Relaxed structures from a DFT study of V on Si's site at the single Shockley stacking fault (4,2) on (0001) in SiC (P63mc)

They can include metastable forms and reference structures, such as a clean host or a free molecule. Learned potentials proposed many of the starting structures, and made any amorphous part.

A guest at one site (C144Si143V, charge +1), relaxed in r2SCAN:
288
Lattice="9.2357 -5.3322 0 0 10.6644 0 -1.5393 -0.8887 30.214" pbc="T T T"
Si 4.618 -2.667 0.004
Si 7.697 -2.667 0.004
Si 0 -0.001 0.004
Si 3.079 -0.001 0.004
Si 6.158 -0.001 0.004
Si 1.54 2.665 0.004
Si 4.618 2.665 0.004
Si 7.697 2.666 0.004
Si 0.001 5.332 0.004
Si 3.079 5.332 0.004
Si 6.157 5.331 0.004
Si 1.54 7.998 0.004
C 4.618 -2.667 1.894
C 7.697 -2.667 1.894
C 0 -0.001 1.894
C 3.079 -0.001 1.894
C 6.158 -0.001 1.894
C 1.54 2.665 1.894
C 4.618 2.665 1.894
C 7.697 2.665 1.894
C 0.001 5.332 1.894
C 3.079 5.332 1.894
C 6.157 5.331 1.894
C 1.54 7.998 1.894
Si 6.158 -3.555 2.521
Si 1.54 -0.889 2.521
Si 4.618 -0.889 2.521
Si 7.697 -0.889 2.521
Si 0.001 1.777 2.521
Si 3.079 1.777 2.521
Si 6.158 1.777 2.521
Si 1.54 4.443 2.521
Si 4.618 4.443 2.521
Si 7.697 4.443 2.521
Si 0 7.109 2.521
Si 3.079 7.109 2.521
C 6.158 -3.555 4.408
C 1.54 -0.889 4.408
C 4.618 -0.889 4.408
C 7.697 -0.889 4.408
C 0 1.777 4.408
C 3.079 1.777 4.408
C 6.158 1.777 4.408
C 1.54 4.443 4.408
C 4.618 4.443 4.408
C 7.697 4.443 4.408
C 0 7.109 4.408
C 3.079 7.109 4.408
Si 7.697 -4.444 5.034
Si 3.079 -1.778 5.034
Si 6.158 -1.778 5.034
Si 1.54 0.888 5.034
Si 4.618 0.888 5.034
Si 7.697 0.888 5.034
Si 0 3.554 5.034
Si 3.079 3.554 5.034
Si 6.158 3.554 5.034
Si 1.54 6.22 5.034
Si 4.618 6.22 5.034
Si 0 8.886 5.034
C 7.697 -4.444 6.922
C 3.079 -1.778 6.922
C 6.158 -1.778 6.922
C 1.54 0.888 6.922
C 4.618 0.888 6.922
C 7.697 0.888 6.922
C 0 3.554 6.922
C 3.079 3.554 6.922
C 6.158 3.554 6.922
C 1.54 6.22 6.922
C 4.618 6.22 6.922
C 0 8.886 6.922
Si 4.618 -2.667 7.551
Si 7.697 -2.667 7.551
Si 0 -0.001 7.551
Si 3.079 -0.001 7.551
Si 6.158 -0.001 7.551
Si 1.54 2.666 7.551
Si 4.618 2.665 7.551
Si 7.697 2.665 7.551
Si 0 5.332 7.551
Si 3.079 5.332 7.551
Si 6.158 5.332 7.551
Si 1.54 7.998 7.551
C 4.618 -2.667 9.447
C 7.697 -2.667 9.447
C 0 -0.001 9.447
C 3.079 -0.001 9.447
C 6.158 -0.001 9.447
C 1.54 2.666 9.447
C 4.618 2.665 9.447
C 7.697 2.665 9.447
C 0 5.332 9.447
C 3.079 5.332 9.447
C 6.158 5.332 9.447
C 1.54 7.998 9.447
Si 7.697 -4.444 10.067
Si 3.079 -1.778 10.067
Si 6.158 -1.778 10.067
Si 1.54 0.888 10.067
Si 4.618 0.888 10.067
Si 7.697 0.888 10.067
Si 0 3.554 10.067
Si 3.079 3.554 10.067
Si 6.158 3.554 10.067
Si 1.54 6.22 10.067
Si 4.618 6.22 10.067
Si 0 8.886 10.067
C 7.697 -4.444 11.96
C 3.079 -1.778 11.96
C 6.158 -1.778 11.96
C 1.54 0.888 11.96
C 4.618 0.888 11.96
C 7.697 0.888 11.96
C 0.001 3.554 11.96
C 3.079 3.554 11.96
C 6.157 3.554 11.96
C 1.54 6.22 11.96
C 4.618 6.22 11.96
C 0.001 8.886 11.96
Si 6.157 -3.555 12.58
Si 1.54 -0.889 12.579
Si 4.618 -0.889 12.581
Si 7.697 -0.889 12.581
Si 0 1.777 12.579
Si 3.079 1.777 12.58
Si 6.158 1.777 12.581
Si 1.54 4.443 12.581
Si 4.618 4.443 12.581
Si 7.697 4.443 12.579
Si 0 7.109 12.58
Si 3.079 7.109 12.581
C 6.158 -3.555 14.476
C 1.54 -0.89 14.476
C 4.619 -0.89 14.477
C 7.697 -0.889 14.477
C 0.001 1.777 14.476
C 3.079 1.777 14.476
C 6.157 1.777 14.477
C 1.54 4.443 14.477
C 4.618 4.443 14.477
C 7.697 4.443 14.476
C 0.001 7.109 14.476
C 3.08 7.109 14.477
Si 4.618 -2.667 15.096
Si 7.696 -2.665 15.093
Si 0 -0.001 15.088
Si 3.081 -0.001 15.093
Si 6.158 -0.001 15.096
Si 1.54 2.667 15.093
Si 4.618 2.665 15.096
Si 7.696 2.664 15.093
Si 0 5.332 15.096
Si 3.079 5.332 15.096
Si 6.156 5.332 15.093
Si 1.541 7.996 15.093
C 4.619 -2.667 16.991
C 7.697 -2.664 16.991
C 0.001 -0.001 16.997
C 3.081 -0.002 16.991
C 6.158 -0.001 16.991
C 1.54 2.668 16.991
C 4.618 2.665 16.991
C 7.695 2.664 16.991
C 0.001 5.332 16.991
C 3.079 5.332 16.991
C 6.156 5.33 16.991
C 1.542 7.997 16.991
Si 7.688 -4.439 17.596
Si 3.082 -1.78 17.618
Si 6.156 -1.776 17.618
Si 1.548 0.893 17.596
Si 4.621 0.889 17.618
Si 7.696 0.886 17.618
Si 0.001 3.558 17.618
Si 3.081 3.556 17.618
Si 6.155 3.553 17.618
Si 1.541 6.218 17.618
Si 4.616 6.221 17.618
Si 0 8.877 17.596
C 7.655 -4.42 19.504
C 3.084 -1.781 19.516
C 6.156 -1.775 19.516
C 1.582 0.912 19.504
C 4.622 0.888 19.516
C 7.695 0.885 19.516
C 0 3.56 19.516
C 3.08 3.557 19.516
C 6.153 3.551 19.516
C 1.542 6.218 19.516
C 4.615 6.22 19.516
C 0.001 8.838 19.504
Si 4.624 -2.67 20.147
V 0.001 -0.001 20.103
Si 6.158 -0.001 20.148
Si 4.613 2.662 20.147
Si 0.001 5.338 20.147
Si 3.079 5.332 20.148
Si 7.697 -2.638 20.154
Si 3.103 -0.015 20.154
Si 1.54 2.694 20.154
Si 7.673 2.651 20.154
Si 6.133 5.318 20.154
Si 1.564 7.984 20.154
C 4.62 -2.667 22.03
C 7.695 -2.662 22.031
C 0.001 0 22.032
C 3.084 -0.001 22.031
C 6.158 -0.001 22.031
C 1.542 2.67 22.031
C 4.617 2.665 22.03
C 7.694 2.661 22.031
C 0.001 5.333 22.03
C 3.079 5.332 22.031
C 6.153 5.331 22.031
C 1.543 7.994 22.031
Si 6.155 -3.554 22.67
Si 1.561 -0.902 22.666
Si 4.624 -0.892 22.672
Si 7.696 -0.883 22.672
Si 0 1.802 22.666
Si 3.081 1.778 22.67
Si 6.152 1.773 22.672
Si 1.54 4.45 22.672
Si 4.612 4.44 22.672
Si 7.675 4.431 22.666
Si 0 7.106 22.67
Si 3.084 7.105 22.672
C 6.157 -3.555 24.556
C 1.539 -0.889 24.552
C 4.619 -0.89 24.558
C 7.697 -0.888 24.558
C 0 1.777 24.552
C 3.079 1.777 24.556
C 6.157 1.776 24.557
C 1.54 4.444 24.558
C 4.618 4.442 24.557
C 7.697 4.443 24.552
C 0 7.109 24.556
C 3.08 7.109 24.558
Si 4.618 -2.667 25.19
Si 7.695 -2.665 25.188
Si 0 -0.001 25.185
Si 3.081 0.001 25.188
Si 6.158 -0.001 25.19
Si 1.542 2.667 25.188
Si 4.618 2.666 25.19
Si 7.697 2.663 25.188
Si 0 5.332 25.19
Si 3.079 5.332 25.19
Si 6.155 5.333 25.188
Si 1.54 7.995 25.188
C 4.619 -2.667 27.07
C 7.698 -2.667 27.068
C 0 -0.001 27.065
C 3.078 -0.001 27.068
C 6.158 -0.001 27.07
C 1.539 2.665 27.068
C 4.618 2.665 27.07
C 7.697 2.666 27.068
C 0 5.332 27.07
C 3.079 5.332 27.07
C 6.158 5.331 27.068
C 1.54 7.999 27.068
Si 7.697 -4.444 27.7
Si 3.079 -1.778 27.701
Si 6.158 -1.778 27.701
Si 1.539 0.888 27.7
Si 4.618 0.888 27.701
Si 7.697 0.888 27.701
Si 0 3.555 27.701
Si 3.079 3.554 27.701
Si 6.157 3.554 27.701
Si 1.54 6.22 27.701
Si 4.618 6.22 27.701
Si 0 8.887 27.7
C 7.697 -4.444 29.582
C 3.079 -1.778 29.583
C 6.158 -1.778 29.583
C 1.539 0.888 29.582
C 4.618 0.888 29.583
C 7.697 0.889 29.583
C 0 3.554 29.583
C 3.079 3.554 29.583
C 6.158 3.554 29.583
C 1.54 6.221 29.583
C 4.619 6.22 29.583
C 0 8.887 29.582

A guest at one site (C144Si143V, charge +1), relaxed in r2SCAN:
288
Lattice="9.2357 -5.3322 0 0 10.6644 0 -1.5393 -0.8887 30.214" pbc="T T T"
C 4.62 -2.669 1.894
C 7.693 -2.667 1.894
C -0.005 -0.003 1.893
C 3.078 -0.049 1.881
C 6.162 -0.003 1.893
C 1.497 2.69 1.881
C 4.66 2.69 1.881
C 7.7 2.665 1.894
C -0.001 5.335 1.894
C 3.078 5.338 1.893
C 6.158 5.335 1.894
C 1.537 7.995 1.894
Si 6.157 -3.555 2.526
Si 1.515 -0.903 2.532
Si 4.642 -0.903 2.532
Si 7.702 -0.892 2.525
Si -0.024 1.763 2.532
V 3.079 1.777 2.481
Si 6.181 1.763 2.532
Si 7.691 4.44 2.525
Si 1.539 4.471 2.532
Si 4.618 4.471 2.532
Si 0 7.109 2.526
Si 3.079 7.116 2.525
C 6.157 -3.555 4.41
C 1.536 -0.893 4.41
C 4.621 -0.893 4.41
C 7.697 -0.89 4.409
C -0.005 1.777 4.41
C 3.079 1.777 4.409
C 6.162 1.777 4.41
C 1.537 4.448 4.41
C 4.62 4.448 4.41
C 7.695 4.443 4.409
C 0 7.109 4.41
C 3.079 7.111 4.409
Si 7.69 -4.446 5.046
Si 3.079 -1.78 5.044
Si 6.162 -1.781 5.046
Si 1.518 0.876 5.04
Si 4.639 0.876 5.04
Si 7.702 0.886 5.046
Si -0.002 3.556 5.044
Si 3.079 3.579 5.04
Si 6.159 3.556 5.044
Si 1.539 6.227 5.046
Si 4.618 6.227 5.046
Si -0.005 8.883 5.046
C 7.696 -4.444 6.925
C 3.078 -1.777 6.923
C 6.158 -1.778 6.925
C 1.54 0.889 6.919
C 4.617 0.889 6.919
C 7.697 0.888 6.925
C 0 3.554 6.923
C 3.078 3.554 6.919
C 6.157 3.554 6.923
C 1.539 6.221 6.925
C 4.618 6.221 6.925
C -0.001 8.886 6.925
Si 4.618 -2.666 7.563
Si 7.697 -2.667 7.563
Si -0.003 -0.002 7.561
Si 3.078 -0.002 7.56
Si 6.16 -0.002 7.561
Si 1.538 2.667 7.56
Si 4.619 2.667 7.56
Si 7.696 2.665 7.563
Si 0 5.332 7.563
Si 3.078 5.335 7.561
Si 6.157 5.332 7.563
Si 1.539 7.999 7.563
C 4.618 -2.666 9.449
C 7.696 -2.666 9.449
C 0.001 0 9.448
C 3.078 0 9.446
C 6.156 0 9.448
C 1.54 2.666 9.446
C 4.617 2.666 9.446
C 7.696 2.666 9.449
C 0 5.332 9.449
C 3.078 5.331 9.448
C 6.157 5.332 9.449
C 1.539 7.998 9.449
Si 7.696 -4.444 10.079
Si 3.078 -1.777 10.079
Si 6.157 -1.778 10.079
Si 1.54 0.889 10.079
Si 4.617 0.889 10.079
Si 7.696 0.889 10.079
Si 0 3.555 10.079
Si 3.078 3.554 10.079
Si 6.157 3.555 10.079
Si 1.539 6.221 10.079
Si 4.618 6.221 10.079
Si 0 8.887 10.079
C 7.696 -4.444 11.962
C 3.078 -1.777 11.962
C 6.157 -1.777 11.962
C 1.539 0.889 11.961
C 4.618 0.889 11.961
C 7.696 0.888 11.962
C 0 3.554 11.962
C 3.078 3.554 11.961
C 6.157 3.554 11.962
C 1.539 6.221 11.962
C 4.618 6.221 11.962
C 0 8.887 11.962
Si 6.157 -3.555 12.592
Si 1.539 -0.889 12.592
Si 4.618 -0.889 12.592
Si 7.696 -0.889 12.592
Si 0 1.777 12.592
Si 3.078 1.777 12.592
Si 6.157 1.777 12.592
Si 1.539 4.443 12.592
Si 4.618 4.443 12.592
Si 7.696 4.443 12.592
Si 0 7.109 12.592
Si 3.078 7.11 12.592
C 6.157 -3.555 14.477
C 1.539 -0.889 14.477
C 4.618 -0.889 14.477
C 7.696 -0.889 14.477
C 0 1.777 14.477
C 3.078 1.777 14.477
C 6.157 1.777 14.477
C 1.539 4.443 14.477
C 4.618 4.443 14.477
C 7.696 4.443 14.477
C 0 7.109 14.477
C 3.078 7.11 14.477
Si 4.618 -2.666 15.105
Si 7.696 -2.666 15.105
Si 0 0 15.105
Si 3.078 0 15.105
Si 6.157 0 15.105
Si 1.539 2.666 15.105
Si 4.618 2.666 15.105
Si 7.696 2.666 15.105
Si 0 5.332 15.105
Si 3.078 5.332 15.105
Si 6.157 5.332 15.105
Si 1.539 7.998 15.105
C 4.618 -2.666 16.992
C 7.696 -2.666 16.992
C 0 0 16.992
C 3.079 0 16.992
C 6.157 0 16.992
C 1.539 2.666 16.992
C 4.618 2.666 16.992
C 7.696 2.666 16.992
C 0 5.332 16.992
C 3.079 5.332 16.992
C 6.157 5.332 16.992
C 1.539 7.998 16.992
Si 7.696 -4.444 17.622
Si 3.078 -1.778 17.622
Si 6.157 -1.778 17.622
Si 1.539 0.888 17.622
Si 4.618 0.888 17.622
Si 7.696 0.888 17.622
Si 0 3.555 17.622
Si 3.079 3.555 17.622
Si 6.157 3.555 17.622
Si 1.539 6.221 17.622
Si 4.618 6.221 17.622
Si 0 8.887 17.622
C 7.696 -4.444 19.517
C 3.079 -1.778 19.517
C 6.157 -1.778 19.517
C 1.539 0.888 19.517
C 4.618 0.889 19.517
C 7.696 0.888 19.517
C 0 3.555 19.517
C 3.079 3.555 19.517
C 6.157 3.555 19.517
C 1.539 6.221 19.517
C 4.618 6.221 19.517
C 0 8.887 19.517
Si 4.618 -2.666 20.139
Si 7.696 -2.666 20.138
Si 0 0 20.138
Si 3.079 0 20.138
Si 6.157 0 20.138
Si 1.539 2.666 20.138
Si 4.618 2.666 20.138
Si 7.696 2.666 20.138
Si 0 5.332 20.139
Si 3.079 5.332 20.138
Si 6.157 5.332 20.138
Si 1.539 7.998 20.138
C 4.618 -2.666 22.029
C 7.696 -2.666 22.029
C 0 0 22.029
C 3.079 0 22.029
C 6.157 0 22.029
C 1.539 2.666 22.029
C 4.618 2.666 22.029
C 7.696 2.666 22.029
C 0 5.332 22.029
C 3.079 5.332 22.029
C 6.157 5.332 22.029
C 1.539 7.998 22.029
Si 6.157 -3.555 22.656
Si 1.539 -0.889 22.656
Si 4.618 -0.889 22.656
Si 7.696 -0.889 22.656
Si 0 1.777 22.656
Si 3.079 1.777 22.656
Si 6.157 1.777 22.656
Si 1.539 4.443 22.656
Si 4.618 4.443 22.656
Si 7.696 4.443 22.656
Si 0 7.109 22.656
Si 3.079 7.109 22.656
C 6.157 -3.555 24.554
C 1.539 -0.889 24.554
C 4.618 -0.889 24.554
C 7.696 -0.889 24.554
C 0 1.777 24.554
C 3.079 1.777 24.554
C 6.157 1.777 24.554
C 1.539 4.443 24.554
C 4.618 4.443 24.554
C 7.696 4.443 24.554
C 0 7.109 24.554
C 3.079 7.109 24.554
Si 4.618 -2.666 25.172
Si 7.696 -2.666 25.172
Si 0 0 25.171
Si 3.079 0 25.171
Si 6.157 0 25.172
Si 1.539 2.666 25.171
Si 4.618 2.666 25.172
Si 7.696 2.666 25.172
Si 0 5.332 25.172
Si 3.079 5.332 25.172
Si 6.157 5.332 25.172
Si 1.539 7.998 25.172
C 4.618 -2.667 27.068
C 7.696 -2.666 27.067
C 0 0 27.068
C 3.079 0 27.068
C 6.158 -0.001 27.068
C 1.539 2.666 27.068
C 4.618 2.666 27.067
C 7.696 2.666 27.068
C 0 5.333 27.068
C 3.079 5.333 27.068
C 6.157 5.332 27.068
C 1.539 7.998 27.067
Si 7.695 -4.444 27.684
Si 3.079 -1.779 27.684
Si 6.157 -1.778 27.688
Si 1.539 0.888 27.679
Si 4.619 0.888 27.684
Si 7.696 0.888 27.688
Si -0.001 3.556 27.684
Si 3.079 3.556 27.684
Si 6.157 3.555 27.688
Si 1.539 6.221 27.688
Si 4.618 6.221 27.688
Si -0.001 8.886 27.684
C 7.694 -4.445 29.583
C 3.081 -1.779 29.583
C 6.158 -1.778 29.583
C 1.539 0.888 29.588
C 4.62 0.887 29.583
C 7.696 0.889 29.583
C 0 3.557 29.583
C 3.078 3.557 29.583
C 6.157 3.554 29.583
C 1.539 6.221 29.583
C 4.618 6.221 29.583
C -0.002 8.886 29.583
Si 6.155 -3.554 30.21
Si 1.539 -0.899 30.187
Si 4.621 -0.891 30.209
Si 7.695 -0.887 30.21
Si -0.009 1.782 30.187
Si 3.087 1.782 30.187
Si 6.159 1.778 30.21
Si 1.539 4.447 30.209
Si 4.619 4.445 30.21
Si 7.693 4.442 30.209
Si -0.001 7.107 30.21
Si 3.079 7.107 30.21

A guest at one site (C144Si143V, charge +1), relaxed in r2SCAN:
288
Lattice="9.2357 -5.3322 0 0 10.6644 0 -1.5393 -0.8887 30.214" pbc="T T T"
Si 4.613 -2.662 0.005
Si 7.674 -2.654 0.012
V 0 0 0.006
Si 3.1 0.015 0.012
Si 6.158 0.001 0.006
Si 7.698 2.641 0.012
Si 1.563 2.678 0.012
Si 4.624 2.67 0.005
Si 0 5.326 0.005
Si 3.079 5.333 0.006
Si 6.136 5.347 0.012
Si 1.538 7.973 0.012
C 4.618 -2.665 1.896
C 7.693 -2.661 1.898
C 0 0.001 1.914
C 3.084 0.001 1.898
C 6.157 0.001 1.896
C 1.543 2.671 1.898
C 4.619 2.667 1.896
C 7.695 2.661 1.898
C 0 5.332 1.896
C 3.079 5.333 1.896
C 6.152 5.334 1.898
C 1.542 7.994 1.898
Si 6.154 -3.552 2.532
Si 1.567 -0.904 2.53
Si 4.624 -0.891 2.531
Si 7.696 -0.882 2.531
Si 0 1.809 2.53
Si 3.083 1.78 2.532
Si 6.152 1.774 2.531
Si 4.612 4.442 2.531
Si 7.669 4.428 2.53
Si 1.541 4.451 2.531
Si 0 7.106 2.532
Si 3.084 7.106 2.531
C 6.157 -3.554 4.411
C 1.54 -0.888 4.407
C 4.619 -0.888 4.411
C 7.696 -0.887 4.411
C 0 1.778 4.407
C 3.08 1.778 4.411
C 6.157 1.777 4.411
C 1.54 4.445 4.411
C 4.617 4.444 4.411
C 7.697 4.444 4.407
C 0 7.11 4.411
C 3.079 7.11 4.411
Si 7.695 -4.442 5.042
Si 3.083 -1.779 5.044
Si 6.158 -1.776 5.045
Si 1.541 0.89 5.042
Si 4.618 0.889 5.045
Si 7.696 0.889 5.045
Si 0 3.56 5.044
Si 3.078 3.556 5.045
Si 6.154 3.553 5.044
Si 1.54 6.222 5.045
Si 4.618 6.221 5.045
Si 0 8.885 5.042
C 7.697 -4.443 6.922
C 3.078 -1.776 6.924
C 6.157 -1.777 6.925
C 1.539 0.889 6.922
C 4.618 0.889 6.925
C 7.697 0.889 6.925
C 0 3.555 6.924
C 3.079 3.555 6.925
C 6.158 3.556 6.924
C 1.54 6.222 6.925
C 4.618 6.221 6.925
C 0 8.888 6.922
Si 4.618 -2.666 7.561
Si 7.696 -2.666 7.561
Si 0 0.001 7.56
Si 3.079 0.001 7.561
Si 6.157 0.001 7.561
Si 1.54 2.666 7.561
Si 4.618 2.667 7.561
Si 7.697 2.667 7.561
Si 0 5.333 7.561
Si 3.079 5.333 7.562
Si 6.157 5.333 7.561
Si 1.539 7.999 7.561
C 4.618 -2.665 9.449
C 7.697 -2.666 9.449
C 0 0.001 9.448
C 3.079 0.001 9.449
C 6.157 0.001 9.449
C 1.54 2.666 9.449
C 4.618 2.667 9.449
C 7.697 2.667 9.449
C 0 5.332 9.449
C 3.079 5.333 9.449
C 6.158 5.333 9.449
C 1.539 7.999 9.449
Si 7.697 -4.443 10.077
Si 3.079 -1.777 10.077
Si 6.157 -1.777 10.077
Si 1.539 0.889 10.077
Si 4.618 0.889 10.077
Si 7.697 0.889 10.077
Si 0 3.555 10.077
Si 3.079 3.555 10.077
Si 6.158 3.555 10.077
Si 1.54 6.221 10.077
Si 4.618 6.221 10.077
Si 0 8.888 10.077
C 7.697 -4.443 11.962
C 3.079 -1.777 11.962
C 6.157 -1.777 11.962
C 1.54 0.889 11.962
C 4.618 0.889 11.962
C 7.697 0.889 11.962
C 0 3.555 11.962
C 3.079 3.555 11.962
C 6.158 3.555 11.962
C 1.54 6.221 11.962
C 4.618 6.221 11.962
C 0 8.888 11.962
Si 6.158 -3.554 12.59
Si 1.54 -0.888 12.59
Si 4.618 -0.888 12.59
Si 7.697 -0.888 12.59
Si 0 1.778 12.59
Si 3.079 1.778 12.59
Si 6.157 1.778 12.59
Si 1.54 4.444 12.59
Si 4.618 4.444 12.59
Si 7.697 4.444 12.59
Si 0 7.11 12.59
Si 3.079 7.11 12.59
C 6.158 -3.554 14.477
C 1.54 -0.888 14.477
C 4.618 -0.888 14.477
C 7.697 -0.888 14.477
C 0 1.778 14.477
C 3.079 1.778 14.477
C 6.158 1.778 14.477
C 1.54 4.444 14.477
C 4.618 4.444 14.477
C 7.697 4.444 14.477
C 0 7.11 14.477
C 3.079 7.11 14.477
Si 4.618 -2.666 15.103
Si 7.697 -2.666 15.103
Si 0 0 15.103
Si 3.079 0 15.103
Si 6.158 0 15.103
Si 1.54 2.667 15.103
Si 4.618 2.667 15.103
Si 7.697 2.667 15.103
Si 0 5.333 15.103
Si 3.079 5.333 15.103
Si 6.157 5.333 15.103
Si 1.54 7.999 15.103
C 4.618 -2.666 16.991
C 7.697 -2.666 16.991
C 0 0 16.991
C 3.079 0 16.991
C 6.158 0 16.991
C 1.54 2.667 16.991
C 4.618 2.667 16.991
C 7.697 2.666 16.991
C 0 5.333 16.991
C 3.079 5.333 16.991
C 6.158 5.333 16.991
C 1.54 7.999 16.991
Si 7.697 -4.443 17.62
Si 3.079 -1.777 17.62
Si 6.158 -1.777 17.62
Si 1.54 0.889 17.62
Si 4.618 0.889 17.62
Si 7.697 0.889 17.62
Si 0 3.555 17.62
Si 3.079 3.555 17.62
Si 6.158 3.555 17.62
Si 1.54 6.221 17.62
Si 4.618 6.221 17.62
Si 0 8.887 17.62
C 7.697 -4.443 19.516
C 3.079 -1.777 19.516
C 6.158 -1.777 19.516
C 1.54 0.889 19.516
C 4.618 0.889 19.516
C 7.697 0.889 19.516
C 0.001 3.555 19.516
C 3.079 3.555 19.516
C 6.158 3.555 19.516
C 1.54 6.221 19.516
C 4.618 6.221 19.516
C 0.001 8.887 19.516
Si 4.618 -2.666 20.135
Si 7.697 -2.666 20.135
Si 0.001 0 20.135
Si 3.079 0 20.135
Si 6.158 0 20.135
Si 1.54 2.667 20.135
Si 4.618 2.666 20.135
Si 7.697 2.666 20.135
Si 0.001 5.332 20.135
Si 3.079 5.333 20.135
Si 6.158 5.333 20.135
Si 1.54 7.999 20.135
C 4.618 -2.666 22.028
C 7.697 -2.666 22.028
C 0.001 0 22.028
C 3.079 0 22.028
C 6.158 0 22.028
C 1.54 2.667 22.028
C 4.618 2.666 22.028
C 7.697 2.666 22.028
C 0.001 5.332 22.028
C 3.079 5.333 22.028
C 6.157 5.333 22.028
C 1.54 7.999 22.028
Si 6.157 -3.554 22.652
Si 1.54 -0.888 22.652
Si 4.618 -0.888 22.654
Si 7.697 -0.888 22.653
Si 0.001 1.778 22.652
Si 3.079 1.778 22.653
Si 6.157 1.777 22.652
Si 1.54 4.444 22.654
Si 4.618 4.444 22.652
Si 7.697 4.444 22.651
Si 0.001 7.109 22.652
Si 3.079 7.11 22.653
C 6.157 -3.554 24.552
C 1.541 -0.888 24.552
C 4.618 -0.888 24.554
C 7.697 -0.888 24.553
C 0.001 1.779 24.552
C 3.079 1.778 24.553
C 6.157 1.777 24.552
C 1.54 4.444 24.554
C 4.617 4.444 24.552
C 7.697 4.444 24.552
C 0.001 7.109 24.552
C 3.079 7.11 24.553
Si 4.618 -2.665 25.171
Si 7.697 -2.665 25.167
Si 0.002 0.001 25.163
Si 3.08 0.001 25.171
Si 6.157 0 25.171
Si 1.54 2.667 25.171
Si 4.618 2.666 25.167
Si 7.697 2.664 25.163
Si 0.001 5.332 25.171
Si 3.078 5.333 25.171
Si 6.156 5.334 25.163
Si 1.54 7.998 25.167
C 4.618 -2.666 27.067
C 7.697 -2.664 27.065
C 0.003 0.002 27.063
C 3.079 0.001 27.067
C 6.158 0 27.067
C 1.541 2.667 27.067
C 4.617 2.666 27.065
C 7.697 2.664 27.063
C 0 5.332 27.067
C 3.079 5.333 27.067
C 6.155 5.334 27.063
C 1.541 7.998 27.065
Si 7.697 -4.445 27.662
Si 3.08 -1.775 27.689
Si 6.155 -1.777 27.689
Si 1.544 0.892 27.688
Si 4.62 0.887 27.689
Si 7.697 0.884 27.688
Si 0.003 3.555 27.689
Si 3.078 3.557 27.689
Si 6.159 3.556 27.662
Si 1.539 6.22 27.689
Si 4.614 6.224 27.688
Si -0.001 8.888 27.662
C 7.697 -4.41 29.573
C 3.08 -1.776 29.582
C 6.156 -1.776 29.582
C 1.545 0.892 29.583
C 4.619 0.888 29.582
C 7.697 0.883 29.583
C 6.129 3.539 29.573
C 0.002 3.556 29.582
C 3.078 3.556 29.582
C 1.539 6.22 29.582
C 4.613 6.224 29.583
C 0.029 8.871 29.573
